Relaxed point defects in Li3AlGeSe5 (Pna21)

Each is one defect in a periodic cell, named by the atoms that it adds and removes. Nearby atoms may have rearranged, and its site needn't be the most stable one. Unless it was free, the lattice is the bulk crystal's, which may come from another functional.

Se in place of one Li atom (Al8Ge8Li23Se41, charge -1), relaxed in r2SCAN:
80
Lattice="-6.9871 0 6.5403 -6.9871 0 -6.5403 0 -20.6629 0" pbc="T T T"
Se -9.187 -2.139 -4.314
Se -5.872 -4.238 -4.155
Se -5.844 -20.501 -4.052
Se -5.867 -16.628 -4.103
Se -9.356 -14.343 -4.056
Se -9.358 -6.04 -4.093
Se -9.508 -18.489 -4.005
Se -5.74 -8.227 -4.012
Se -6.022 -12.454 -3.837
Se -9.358 -10.448 -3.823
Al -8.128 -4.113 -3.423
Li -4.654 -2.059 -3.426
Li -8.273 -20.612 -3.327
Ge -4.73 -18.618 -3.341
Al -4.712 -6.131 -3.34
Li -8.272 -16.487 -3.196
Li -4.774 -14.501 -3.166
Ge -8.237 -12.364 -3.203
Li -4.721 -10.373 -3.084
Li -8.183 -8.226 -3.107
Se -11.132 -7.579 -1.021
Se -11.632 -5.23 -1.019
Se -8.056 -3.871 -1.007
Se -11.852 -18.537 -0.904
Se -4.86 -18.496 -0.902
Se -4.548 -6.302 -0.918
Se -11.54 -2.176 -0.851
Se -4.506 -2.05 -0.895
Se -8.353 -12.488 -0.775
Se -1.409 -12.484 -0.809
Se -8.228 -0.045 -0.811
Se -1.221 -0.039 -0.779
Se -8.13 -16.436 -0.664
Se -1.144 -16.436 -0.665
Se -11.605 -14.615 -0.667
Se -1.004 -8.284 -0.681
Se -4.648 -14.54 -0.632
Se -4.703 -10.166 -0.59
Se -7.977 -8.092 -0.58
Se -11.815 -10.668 -0.427
Li -5.667 -4.126 -0.238
Ge -9.332 -1.993 -0.214
Ge -2.292 -2.022 -0.221
Li -2.055 -6.06 -0.089
Li -9.437 -18.655 0.011
Li -2.45 -18.659 0.01
Al -12.813 -16.551 0.017
Al -5.831 -16.507 0.02
Ge -5.747 -8.183 0.018
Li -9.265 -5.918 -0.03
Li -12.794 -0.131 -0.047
Li -5.82 -0.077 -0.034
Al -9.317 -14.497 0.074
Al -2.349 -14.496 0.058
Li -5.92 -12.275 0.115
Li -9.331 -10.211 0.097
Ge -12.856 -8.661 0.145
Li -13.052 -12.665 0.208
Li -2.327 -10.241 0.192
Se -5.985 -4.055 2.24
Se -9.235 -2.1 2.228
Se -5.871 -16.614 2.441
Se -5.546 -7.972 2.422
Se -5.845 -20.489 2.489
Se -9.506 -18.495 2.538
Se -9.349 -14.325 2.489
Se -9.382 -6.072 2.514
Se -9.297 -10.415 2.647
Se -5.991 -12.388 2.651
Ge -4.731 -18.604 3.197
Al -4.655 -5.803 3.194
Al -8.217 -4.066 3.153
Li -4.626 -1.991 3.154
Li -8.267 -20.603 3.254
Li -8.275 -16.486 3.344
Li -4.786 -14.462 3.334
Ge -8.206 -12.333 3.289
Li -7.995 -8.241 3.278
Li -4.789 -10.28 3.575
Se -7.99 -3.869 5.551

Se in place of one Al atom (Al7Ge8Li24Se41, charge +1), relaxed in r2SCAN:
80
Lattice="-6.9871 0 6.5403 -6.9871 0 -6.5403 0 -20.6629 0" pbc="T T T"
Se -5.702 -8.16 -4.193
Se -9.188 -2.179 -4.195
Se -9.266 -14.375 -4.135
Se -5.813 -20.489 -3.986
Se -9.41 -18.591 -4.033
Se -5.944 -12.435 -4.012
Se -9.304 -10.485 -4.027
Se -9.414 -6.129 -3.996
Se -5.919 -4.211 -3.998
Se -5.792 -16.593 -3.883
Ge -8.158 -12.358 -3.369
Ge -4.648 -18.647 -3.275
Li -8.115 -8.323 -3.284
Al -4.724 -6.162 -3.299
Al -8.216 -4.186 -3.304
Li -4.628 -2.027 -3.286
Li -8.284 -16.528 -3.232
Li -4.653 -14.391 -3.228
Li -4.735 -10.342 -3.236
Li -8.224 -0.019 -3.215
Se -11.729 -18.577 -1
Se -4.772 -18.515 -0.852
Se -8.301 -12.458 -0.927
Se -1.281 -12.496 -0.915
Se -11.669 -6.277 -0.875
Se -4.676 -6.288 -0.876
Se -1.184 -4.063 -0.875
Se -8.175 -4.038 -0.878
Se -1.24 -16.472 -0.769
Se -11.47 -14.417 -0.774
Se -8.019 -8.203 -0.755
Se -1.031 -8.214 -0.753
Se -11.514 -2.105 -0.755
Se -4.518 -2.136 -0.757
Se -1.161 -0.203 -0.761
Se -8.057 -16.464 -0.71
Se -4.596 -14.518 -0.707
Se -4.68 -10.163 -0.734
Se -11.646 -10.144 -0.743
Se -8.18 -0.162 -0.718
Ge -5.812 -8.254 -0.084
Ge -12.797 -8.249 -0.084
Ge -9.307 -2.08 -0.076
Ge -2.31 -2.097 -0.086
Li -2.362 -18.805 -0.006
Li -9.309 -18.695 0.038
Se -12.743 -16.468 0.015
Al -5.749 -16.492 -0.027
Al -9.155 -14.475 0.001
Al -2.309 -14.437 -0.004
Li -5.881 -12.256 0.011
Li -12.88 -12.197 0.024
Li -2.265 -10.266 0.002
Li -9.251 -10.236 0.035
Li -9.263 -6.18 0.009
Li -2.276 -6.195 0.015
Li -5.768 -4.161 0.01
Li -12.752 -4.144 0.011
Li -5.765 -0.102 -0.014
Li -12.767 -0.104 0.061
Se -5.705 -8.16 2.348
Se -5.768 -16.637 2.395
Se -9.256 -14.374 2.407
Se -9.2 -2.182 2.353
Se -5.815 -20.537 2.514
Se -5.935 -12.44 2.543
Se -9.303 -10.493 2.539
Se -9.414 -6.13 2.539
Se -5.92 -4.212 2.539
Se -9.446 -18.54 2.558
Ge -4.648 -18.654 3.072
Li -8.178 -16.513 3.217
Li -4.697 -14.478 3.205
Ge -8.147 -12.365 3.188
Al -4.726 -6.162 3.241
Al -8.217 -4.188 3.239
Li -8.244 -20.657 3.28
Li -4.727 -10.339 3.294
Li -8.115 -8.322 3.26
Li -4.611 -2.046 3.252

Se in place of one Ge atom (Al8Ge7Li24Se41, charge +1, atomic moments summing to 0.7 μB), relaxed in r2SCAN:
80
Lattice="-6.9871 0 6.5403 -6.9871 0 -6.5403 0 -20.6629 0" pbc="T T T"
Se -9.171 -2.17 -4.206
Se -5.817 -16.632 -4.138
Se -9.317 -14.372 -4.137
Se -5.834 -20.508 -4.017
Se -9.471 -18.548 -4.025
Se -5.979 -12.463 -4.007
Se -9.37 -6.115 -4.027
Se -5.893 -4.244 -3.978
Se -9.307 -10.473 -3.945
Se -5.712 -8.234 -3.846
Ge -4.69 -18.619 -3.356
Li -8.227 -16.53 -3.26
Ge -8.191 -12.411 -3.337
Al -8.198 -4.152 -3.304
Li -4.64 -1.98 -3.293
Li -8.243 -20.608 -3.248
Li -4.741 -14.509 -3.243
Li -4.699 -10.476 -3.201
Li -8.188 -8.309 -3.191
Al -4.697 -6.153 -3.201
Se -11.642 -6.118 -0.977
Se -11.775 -18.505 -0.919
Se -4.79 -18.495 -0.922
Se -8.311 -12.5 -0.907
Se -1.295 -12.529 -0.92
Se -8.157 -4.039 -0.884
Se -1.186 -4.033 -0.895
Se -11.661 -10.178 -0.772
Se -1.006 -8.337 -0.785
Se -4.636 -6.245 -0.787
Se -11.491 -2.157 -0.801
Se -4.509 -2.068 -0.763
Se -8.065 -16.455 -0.725
Se -1.084 -16.471 -0.719
Se -11.562 -14.565 -0.725
Se -4.578 -14.545 -0.714
Se -4.646 -10.118 -0.699
Se -8.011 -8.173 -0.674
Se -8.166 -0.157 -0.741
Se -1.141 -0.16 -0.743
Ge -9.29 -2.055 -0.1
Ge -2.302 -2.032 -0.099
Li -9.358 -18.667 -0.01
Li -2.37 -18.692 -0.017
Al -12.759 -16.522 -0.017
Al -5.767 -16.507 -0.02
Al -9.265 -14.527 -0.021
Al -2.279 -14.534 -0.025
Li -12.879 -12.439 0.009
Li -5.863 -12.336 -0.03
Se -12.766 -8.27 -0.047
Ge -5.788 -8.216 -0.044
Li -2.198 -6.186 -0.009
Li -9.26 -6.125 0.04
Li -12.802 -4.085 0.05
Li -5.76 -4.073 -0.036
Li -12.702 -0.069 0.02
Li -5.753 -0.021 0.035
Li -2.261 -10.407 0.106
Li -9.172 -10.286 0.063
Se -9.22 -2.174 2.332
Se -5.825 -16.631 2.401
Se -9.319 -14.378 2.404
Se -5.668 -8.121 2.378
Se -5.83 -20.505 2.538
Se -9.468 -18.558 2.522
Se -5.968 -12.467 2.517
Se -5.932 -4.156 2.482
Se -9.301 -10.497 2.559
Se -9.403 -6.14 2.579
Li -8.099 -8.334 3.141
Al -4.692 -6.068 3.141
Ge -4.69 -18.612 3.188
Ge -8.176 -12.421 3.186
Li -4.769 -10.381 3.179
Al -8.22 -4.146 3.227
Li -4.606 -1.968 3.206
Li -8.245 -20.626 3.291
Li -8.231 -16.537 3.285
Li -4.736 -14.51 3.283

Li in place of one Se atom (Al8Ge8Li25Se39, charge +1), relaxed in r2SCAN:
80
Lattice="-6.9871 0 6.5403 -6.9871 0 -6.5403 0 -20.6629 0" pbc="T T T"
Li -7.515 -20.41 -4.41
Se -5.766 -16.67 -4.159
Se -9.302 -14.365 -4.176
Se -5.646 -8.161 -4.175
Se -9.005 -2.085 -4.126
Se -9.403 -18.515 -4.006
Se -5.936 -12.472 -4.019
Se -9.265 -10.483 -4.014
Se -9.345 -6.061 -3.981
Se -5.834 -4.211 -3.975
Ge -4.976 -18.963 -3.483
Ge -8.148 -12.398 -3.372
Li -8.121 -16.427 -3.277
Li -4.706 -14.524 -3.289
Li -4.705 -10.404 -3.258
Li -8.065 -8.36 -3.261
Al -4.656 -6.195 -3.264
Al -8.117 -4.172 -3.232
Li -4.412 -2.236 -3.198
Li -9.894 -0.031 -2.608
Li -12.675 -0.026 -1.083
Se -4.864 -18.532 -0.941
Se -11.652 -18.381 -0.904
Se -8.262 -12.5 -0.939
Se -1.274 -12.505 -0.936
Se -11.609 -6.277 -0.857
Se -4.61 -6.282 -0.852
Se -1.102 -3.943 -0.851
Se -8.038 -0.164 -0.867
Se -1.056 -16.452 -0.786
Se -8.075 -4.05 -0.809
Se -8.075 -16.444 -0.732
Se -4.557 -14.562 -0.748
Se -11.557 -14.507 -0.741
Se -11.616 -10.158 -0.729
Se -4.624 -10.164 -0.747
Se -7.962 -8.193 -0.726
Se -0.985 -8.183 -0.728
Se -11.356 -2.099 -0.702
Se -4.451 -1.978 -0.691
Se -1.093 -0.01 -0.462
Li -2.49 -18.5 -0.078
Al -5.76 -16.514 -0.099
Al -2.256 -14.503 -0.06
Ge -12.75 -8.27 -0.072
Ge -5.751 -8.281 -0.07
Al -12.765 -16.416 0.019
Al -9.258 -14.48 -0.036
Li -12.836 -12.3 -0.003
Li -5.833 -12.334 -0.045
Li -9.189 -10.292 0.023
Li -2.21 -10.287 0.018
Li -2.197 -6.15 0.019
Li -12.658 -4.145 0.029
Li -5.638 -4.119 -0.012
Ge -9.127 -2.039 -0.043
Ge -2.238 -2.001 -0.027
Li -9.211 -18.649 0.089
Li -9.211 -6.202 0.053
Li -5.719 -20.597 0.23
Se -5.866 -16.613 2.368
Se -9.277 -14.391 2.382
Se -5.622 -8.188 2.367
Se -9.029 -2.108 2.39
Se -9.628 -18.764 2.546
Se -5.941 -12.449 2.491
Se -9.276 -10.503 2.529
Se -5.86 -4.262 2.527
Se -9.344 -6.103 2.584
Se -5.615 -20.548 2.802
Ge -4.64 -18.432 3.221
Li -8.377 -16.669 3.203
Ge -8.145 -12.411 3.173
Li -4.72 -14.462 3.268
Li -4.684 -10.417 3.3
Li -8.05 -8.394 3.279
Al -4.657 -6.205 3.269
Al -8.141 -4.171 3.253
Li -4.508 -2.288 3.272
Li -8.151 -20.521 3.452

Li in place of one Se atom (Al8Ge8Li25Se39, charge +3), relaxed in r2SCAN:
80
Lattice="-6.9871 0 6.5403 -6.9871 0 -6.5403 0 -20.6629 0" pbc="T T T"
Se -8.449 -2.122 -4.323
Se -6.034 -7.698 -4.223
Se -5.869 -16.597 -4.127
Se -9.368 -14.458 -4.126
Se -9.459 -10.59 -4.06
Li -5.017 -10.257 -4.077
Se -5.653 -20.538 -4.001
Se -9.502 -18.814 -3.955
Se -6.053 -12.498 -3.935
Se -9.605 -5.85 -3.916
Ge -4.701 -18.509 -3.361
Ge -8.28 -12.46 -3.358
Li -8.305 -16.64 -3.269
Li -4.746 -14.488 -3.251
Li -8.276 -8.469 -3.277
Al -9.377 -3.773 -2.851
Li -7.822 -20.414 -2.807
Al -4.138 -7.459 -2.79
Li -3.661 -0.543 -2.464
Li -5.439 -3.641 -2.407
Se -11.013 -2.507 -1.526
Se -4.324 -9.483 -1.412
Se -1.362 -0.282 -1.112
Se -11.782 -18.455 -0.862
Se -4.891 -18.536 -0.917
Se -1.328 -12.565 -0.919
Se -8.384 -12.507 -0.926
Se -11.624 -6.361 -0.892
Se -4.752 -6.026 -0.947
Se -1.399 -4.232 -0.853
Se -7.879 -4.083 -0.925
Se -8.006 -8.286 -0.776
Se -8.127 -16.476 -0.717
Se -1.133 -16.515 -0.68
Se -4.6 -14.614 -0.744
Se -11.624 -14.525 -0.737
Se -1.042 -8.223 -0.742
Se -4.547 -2.082 -0.558
Se -11.705 -10.177 -0.441
Se -8.213 -0.205 -0.309
Ge -5.809 -8.086 -0.165
Li -5.981 -12.577 -0.075
Ge -2.245 -2.143 -0.079
Li -13.117 -20.432 0.019
Li -2.424 -18.728 -0.032
Al -12.81 -16.452 -0.019
Al -5.831 -16.513 -0.021
Al -2.316 -14.553 -0.005
Al -9.329 -14.516 -0.03
Li -2.195 -10.337 -0.011
Ge -12.837 -8.208 -0.011
Li -9.207 -6.263 -0.024
Ge -9.177 -2.282 -0.022
Li -9.425 -18.555 0.148
Li -12.932 -12.413 0.075
Li -9.216 -10.309 0.111
Li -2.407 -6.304 0.156
Li -5.745 -20.658 0.253
Li -5.616 -4.068 0.416
Se -5.514 -8.331 2.226
Se -9.699 -2.612 2.307
Se -5.806 -16.612 2.41
Se -9.348 -14.402 2.394
Se -6.042 -12.371 2.46
Se -9.296 -6.567 2.534
Li -8.254 -0.186 2.502
Se -9.354 -10.495 2.599
Se -5.78 -20.567 2.737
Se -9.437 -18.562 2.677
Se -6.129 -4.303 2.761
Li -3.475 -0.678 3.035
Ge -8.239 -12.437 3.195
Al -4.864 -6.289 3.247
Ge -4.75 -18.567 3.255
Li -8.206 -16.482 3.333
Li -4.789 -14.395 3.263
Li -7.838 -8.599 3.278
Al -8.451 -4.467 3.28
Li -4.729 -10.54 3.576
Li -5.886 -4.173 5.468

Li in place of one Se atom (Al8Ge8Li25Se39, charge -1), relaxed in r2SCAN:
80
Lattice="-6.9871 0 6.5403 -6.9871 0 -6.5403 0 -20.6629 0" pbc="T T T"
Li -6.947 -19.494 -5.282
Se -9.104 -18.535 -4.461
Se -5.691 -8.181 -4.155
Se -9.128 -2.204 -4.182
Se -9.327 -14.35 -4.14
Se -5.987 -12.367 -4.065
Se -5.721 -16.406 -3.957
Se -9.32 -10.468 -3.98
Se -5.892 -4.257 -3.977
Se -9.386 -6.148 -3.946
Ge -4.926 -18.772 -3.487
Ge -8.186 -12.401 -3.36
Li -8.14 -16.552 -3.318
Al -4.696 -6.204 -3.263
Al -8.19 -4.193 -3.259
Li -4.672 -14.314 -3.218
Li -4.717 -10.388 -3.229
Li -8.102 -8.388 -3.235
Li -4.493 -2.21 -3.233
Li -9.172 -20.531 -3.047
Se -4.968 -18.5 -0.905
Se -8.276 -12.51 -0.929
Se -1.331 -12.451 -0.92
Se -1.213 -4.081 -0.856
Se -1.011 -16.318 -0.772
Se -11.65 -6.317 -0.84
Se -4.668 -6.291 -0.84
Se -8.117 -4.03 -0.843
Se -8.161 -16.473 -0.739
Se -11.576 -14.597 -0.744
Se -4.591 -14.506 -0.726
Se -11.648 -10.199 -0.706
Se -4.67 -10.172 -0.717
Se -8.018 -8.207 -0.708
Se -1.015 -8.215 -0.717
Se -4.515 -2.016 -0.731
Se -1.076 -0.212 -0.725
Se -8.172 -0.117 -0.719
Se -11.487 -2.207 -0.635
Li -2.473 -18.529 -0.521
Se -11.98 -18.652 -0.139
Al -9.297 -14.518 -0.051
Li -12.866 -12.422 -0.063
Ge -12.778 -8.312 -0.055
Ge -5.805 -8.288 -0.059
Ge -2.285 -2.051 -0.088
Ge -9.258 -2.036 -0.054
Al -5.826 -16.494 -0.042
Al -2.303 -14.487 -0.036
Li -5.86 -12.373 0.02
Li -9.218 -10.326 0.034
Li -9.233 -6.163 0.027
Li -12.778 -4.218 0.033
Li -5.699 -4.093 0.014
Li -2.255 -10.29 0.061
Li -2.27 -6.216 0.061
Al -12.778 -16.476 0.216
Li -5.719 -20.571 0.281
Li -9.44 -18.595 0.357
Se -5.817 -16.558 2.3
Se -9.301 -14.328 2.385
Se -5.691 -8.181 2.379
Se -9.103 -2.147 2.391
Se -9.308 -10.459 2.536
Se -5.957 -12.386 2.552
Se -9.39 -6.132 2.562
Se -5.891 -4.255 2.558
Se -5.439 -20.524 2.754
Se -9.493 -18.588 2.853
Li -7.966 -20.531 3.187
Li -8.156 -16.519 3.208
Li -4.799 -14.502 3.244
Ge -8.175 -12.378 3.191
Li -4.718 -10.375 3.329
Li -8.107 -8.372 3.29
Al -4.706 -6.201 3.278
Al -8.19 -4.184 3.26
Li -4.567 -2.142 3.299
Ge -4.285 -18.318 3.388
Li -5.602 -0.055 5.21

Li in place of one Se atom (Al8Ge8Li25Se39, charge -3), relaxed in r2SCAN:
80
Lattice="-6.9871 0 6.5403 -6.9871 0 -6.5403 0 -20.6629 0" pbc="T T T"
Li -6.971 -19.612 -5.384
Se -9.032 -18.574 -4.346
Se -9.32 -14.348 -4.134
Se -5.682 -8.193 -4.149
Se -5.978 -12.357 -4.043
Se -9.314 -10.473 -3.973
Se -9.35 -6.151 -3.966
Se -5.949 -4.325 -4.012
Se -5.73 -16.35 -3.937
Se -9.196 -2.213 -3.875
Ge -4.912 -18.748 -3.495
Li -4.507 -2.292 -3.429
Li -8.127 -16.547 -3.294
Ge -8.182 -12.396 -3.344
Li -8.095 -8.337 -3.264
Al -4.677 -6.187 -3.277
Li -4.66 -14.299 -3.194
Li -4.708 -10.354 -3.213
Al -8.217 -4.161 -3.155
Li -8.971 -20.611 -2.964
Se -4.723 -1.874 -1.051
Se -1.092 -4.239 -0.996
Se -4.927 -18.459 -0.885
Se -8.267 -12.508 -0.908
Se -1.306 -12.456 -0.907
Se -11.628 -6.324 -0.886
Se -4.628 -6.251 -0.867
Se -8.015 -8.245 -0.751
Se -8.142 -4.099 -0.755
Se -1.129 -0.1 -0.794
Se -8.158 -16.461 -0.731
Se -1.035 -16.331 -0.743
Se -11.585 -14.576 -0.724
Se -4.593 -14.481 -0.708
Se -11.649 -10.222 -0.713
Se -4.668 -10.194 -0.723
Se -1.033 -8.294 -0.726
Se -8.216 -0.07 -0.614
Se -11.554 -2.094 -0.458
Li -2.457 -18.614 -0.354
Se -11.984 -18.616 -0.147
Ge -12.784 -8.303 -0.065
Ge -5.787 -8.256 -0.072
Li -5.669 -3.952 -0.112
Ge -2.427 -2.068 -0.112
Al -5.821 -16.49 -0.011
Al -9.299 -14.519 -0.042
Al -2.303 -14.484 -0.034
Li -12.847 -12.388 -0.042
Li -5.847 -12.337 0.025
Li -9.232 -10.306 0.017
Li -9.251 -6.227 -0.013
Li -2.2 -6.206 0.007
Li -12.784 -4.219 -0.017
Ge -9.263 -2.051 -0.002
Li -2.279 -10.313 0.063
Li -5.745 -20.612 0.202
Al -12.791 -16.472 0.244
Li -9.473 -18.625 0.318
Se -5.805 -16.53 2.325
Se -9.289 -14.327 2.397
Se -5.693 -8.166 2.396
Se -9.051 -2.219 2.421
Se -9.294 -10.457 2.531
Se -9.397 -6.183 2.484
Se -5.809 -4.245 2.458
Se -5.947 -12.379 2.558
Se -5.481 -20.533 2.706
Se -9.505 -18.53 2.779
Li -8.032 -20.532 3.226
Li -8.141 -16.531 3.24
Ge -8.166 -12.368 3.196
Al -4.662 -6.172 3.237
Al -8.096 -4.285 3.233
Li -4.785 -14.495 3.262
Li -4.725 -10.335 3.337
Li -8.107 -8.319 3.292
Ge -4.286 -18.411 3.393
Li -4.583 -2.14 3.467
Li -5.721 -0.012 5.18

Li in place of one Se atom (Al8Ge8Li25Se39, charge +2, atomic moments summing to 0.6 μB), loosely relaxed in r2SCAN:
80
Lattice="-6.9871 0 6.5403 -6.9871 0 -6.5403 0 -20.6629 0" pbc="T T T"
Se -8.363 -2.093 -4.358
Se -6.076 -7.799 -4.201
Se -5.836 -16.585 -4.11
Se -9.353 -14.446 -4.118
Li -5.019 -10.268 -4.082
Se -5.658 -20.507 -3.964
Se -9.489 -18.804 -3.952
Se -6.046 -12.508 -3.955
Se -9.448 -10.573 -4.049
Se -9.689 -5.851 -3.958
Ge -8.267 -12.443 -3.353
Ge -4.656 -18.509 -3.345
Li -8.275 -16.647 -3.275
Li -8.388 -8.343 -3.252
Li -4.725 -14.48 -3.246
Al -9.337 -3.755 -2.93
Li -7.854 -20.456 -2.767
Al -4.197 -7.483 -2.762
Li -5.219 -3.492 -2.471
Li -3.699 -0.708 -2.428
Se -11.014 -2.5 -1.745
Se -4.368 -9.525 -1.375
Se -7.775 -4.102 -1.148
Se -1.348 -0.303 -1.142
Se -4.821 -18.497 -0.897
Se -11.766 -18.447 -0.855
Se -1.314 -12.556 -0.908
Se -8.364 -12.493 -0.916
Se -11.628 -6.329 -0.882
Se -4.717 -6.062 -0.893
Se -1.032 -8.232 -0.766
Se -1.341 -4.266 -0.763
Se -8.093 -16.461 -0.719
Se -1.106 -16.504 -0.666
Se -4.581 -14.587 -0.737
Se -11.6 -14.518 -0.724
Se -8.015 -8.248 -0.741
Se -11.689 -10.155 -0.448
Se -4.537 -2.083 -0.378
Se -8.229 -0.181 -0.301
Li -5.962 -12.556 -0.059
Ge -5.812 -8.085 -0.127
Ge -2.213 -2.156 -0.059
Li -13.083 -20.478 0.003
Li -2.371 -18.765 -0.026
Al -12.782 -16.454 0.004
Al -5.799 -16.502 -0.009
Al -9.302 -14.514 -0.027
Al -2.298 -14.548 0.003
Li -2.207 -10.321 -0.012
Ge -12.835 -8.182 -0.009
Li -9.139 -6.139 -0.041
Ge -9.217 -2.342 -0.047
Li -9.382 -18.589 0.121
Li -12.911 -12.388 0.058
Li -9.209 -10.285 0.109
Li -5.791 -20.599 0.223
Li -2.39 -6.335 0.163
Li -5.739 -4.092 0.367
Se -5.54 -8.356 2.26
Se -5.776 -16.573 2.421
Se -9.323 -14.413 2.399
Se -6.029 -12.379 2.473
Li -8.333 -0.267 2.469
Se -9.361 -10.519 2.595
Se -9.375 -6.608 2.56
Se -9.94 -2.725 2.576
Se -5.822 -20.496 2.711
Se -9.407 -18.548 2.652
Se -6.29 -4.381 2.707
Li -3.523 -0.738 2.888
Ge -8.231 -12.438 3.202
Ge -4.735 -18.554 3.255
Li -8.177 -16.499 3.34
Li -4.766 -14.391 3.28
Li -7.883 -8.582 3.258
Al -4.932 -6.269 3.251
Al -8.59 -4.492 3.388
Li -4.725 -10.534 3.576
Li -5.867 -4.099 5.332

Li in place of one Se atom (Al8Ge8Li25Se39, charge -2, atomic moments summing to 0.6 μB), loosely relaxed in r2SCAN:
80
Lattice="-6.9871 0 6.5403 -6.9871 0 -6.5403 0 -20.6629 0" pbc="T T T"
Li -6.949 -19.595 -5.304
Se -9.044 -18.54 -4.411
Se -5.694 -8.194 -4.163
Se -9.321 -14.343 -4.138
Se -5.98 -12.364 -4.043
Se -9.315 -10.474 -3.972
Se -9.365 -6.154 -3.955
Se -5.919 -4.289 -3.986
Se -9.145 -2.217 -4.013
Se -5.722 -16.365 -3.941
Ge -4.907 -18.756 -3.469
Li -8.122 -16.543 -3.301
Ge -8.181 -12.401 -3.347
Al -4.692 -6.198 -3.282
Li -4.495 -2.254 -3.3
Li -4.665 -14.31 -3.199
Li -4.712 -10.371 -3.224
Li -8.104 -8.365 -3.249
Al -8.207 -4.171 -3.191
Li -9.193 -20.573 -3.024
Se -1.148 -4.184 -0.95
Se -4.92 -18.461 -0.872
Se -8.272 -12.5 -0.913
Se -1.315 -12.44 -0.91
Se -11.648 -6.338 -0.863
Se -4.658 -6.303 -0.851
Se -4.633 -1.964 -0.87
Se -1.012 -16.308 -0.76
Se -8.134 -4.085 -0.791
Se -1.085 -0.149 -0.768
Se -8.157 -16.462 -0.735
Se -11.578 -14.577 -0.726
Se -4.584 -14.477 -0.717
Se -11.653 -10.203 -0.711
Se -4.677 -10.182 -0.718
Se -1.02 -8.262 -0.719
Se -8.007 -8.235 -0.725
Se -8.207 -0.095 -0.704
Se -11.524 -2.161 -0.578
Li -2.438 -18.565 -0.447
Se -11.993 -18.641 -0.132
Ge -12.786 -8.308 -0.063
Ge -5.799 -8.28 -0.066
Ge -2.344 -2.055 -0.103
Al -5.819 -16.479 -0.023
Al -9.295 -14.518 -0.046
Al -2.294 -14.48 -0.038
Li -12.857 -12.401 -0.041
Li -5.858 -12.357 0.029
Li -9.231 -10.319 0.034
Li -9.247 -6.202 0.009
Li -2.235 -6.213 0.033
Li -12.783 -4.219 0.008
Li -5.69 -4.053 -0.038
Ge -9.267 -2.042 -0.047
Li -2.273 -10.302 0.069
Li -5.744 -20.573 0.23
Al -12.773 -16.482 0.236
Li -9.464 -18.624 0.315
Se -5.823 -16.517 2.312
Se -9.294 -14.319 2.393
Se -5.694 -8.179 2.373
Se -9.078 -2.19 2.395
Se -9.3 -10.456 2.539
Se -9.399 -6.164 2.521
Se -5.849 -4.251 2.51
Se -5.954 -12.38 2.558
Se -5.453 -20.503 2.726
Se -9.491 -18.558 2.794
Li -8.003 -20.536 3.21
Li -8.155 -16.522 3.231
Ge -8.171 -12.371 3.198
Al -4.684 -6.185 3.249
Al -8.146 -4.237 3.25
Li -4.786 -14.493 3.262
Li -4.72 -10.357 3.328
Li -8.107 -8.343 3.288
Ge -4.262 -18.332 3.367
Li -4.572 -2.128 3.355
Li -5.647 -0.029 5.199

Li in place of one Ge atom (Al8Ge7Li25Se40, charge -3), relaxed in r2SCAN:
80
Lattice="-6.9871 0 6.5403 -6.9871 0 -6.5403 0 -20.6629 0" pbc="T T T"
Se -9.263 -14.402 -4.153
Se -9.195 -2.154 -4.184
Se -5.795 -16.638 -4.125
Se -9.267 -10.512 -4.085
Se -5.671 -8.134 -4.135
Se -9.406 -6.083 -4.056
Se -5.805 -20.51 -3.973
Se -9.435 -18.559 -3.99
Se -5.919 -12.441 -3.995
Se -5.904 -4.184 -3.967
Ge -8.136 -12.355 -3.375
Ge -4.673 -18.612 -3.326
Li -4.694 -14.45 -3.273
Li -7.998 -8.309 -3.283
Al -8.199 -4.2 -3.332
Li -4.619 -2.069 -3.286
Li -8.232 -20.661 -3.216
Li -8.211 -16.503 -3.233
Li -4.761 -10.22 -3.198
Al -4.774 -6.254 -3.242
Se -11.767 -18.521 -0.896
Se -4.778 -18.499 -0.885
Se -8.197 -12.578 -0.926
Se -1.305 -12.496 -0.917
Se -11.665 -6.222 -0.929
Se -1.195 -4.062 -0.85
Se -8.173 -3.999 -0.883
Se -11.6 -10.431 -0.766
Se -1.118 -8.14 -0.833
Se -4.762 -6.209 -0.818
Se -4.511 -2.071 -0.754
Se -8.066 -16.489 -0.691
Se -1.064 -16.476 -0.711
Se -11.551 -14.578 -0.705
Se -4.553 -14.569 -0.73
Se -4.737 -10.172 -0.681
Se -8.065 -8.232 -0.709
Se -11.529 -2.058 -0.71
Se -8.177 -0.14 -0.71
Se -1.178 -0.136 -0.723
Li -12.779 -8.384 -0.159
Li -9.329 -10.368 -0.098
Li -2.267 -10.086 -0.122
Li -2.344 -6.314 -0.055
Li -9.382 -6.193 -0.059
Ge -9.311 -2.075 -0.06
Ge -2.292 -2.09 -0.083
Li -9.347 -18.684 0.015
Li -2.349 -18.677 0.011
Al -12.734 -16.503 -0.023
Al -5.761 -16.482 -0.015
Al -9.25 -14.484 -0.002
Al -2.244 -14.477 -0.026
Li -12.832 -12.26 0.002
Li -5.856 -12.283 -0.011
Ge -5.849 -8.232 -0.033
Li -12.688 -4.235 0.003
Li -5.79 -4.104 0.016
Li -5.762 -0.056 0.022
Li -12.761 -0.039 0.054
Se -5.766 -16.617 2.421
Se -9.274 -14.424 2.411
Se -5.718 -8.112 2.376
Se -9.182 -2.147 2.373
Se -5.795 -20.508 2.54
Se -5.962 -12.498 2.482
Se -9.339 -10.561 2.463
Se -9.466 -6.046 2.5
Se -5.931 -4.157 2.515
Se -9.446 -18.559 2.551
Ge -4.666 -18.615 3.202
Ge -8.157 -12.363 3.177
Al -8.207 -4.213 3.246
Li -8.217 -20.65 3.313
Li -8.191 -16.516 3.293
Li -4.671 -14.419 3.308
Li -8.212 -8.31 3.336
Al -4.693 -6.118 3.33
Li -4.63 -2.068 3.289
Li -4.685 -10.379 3.407
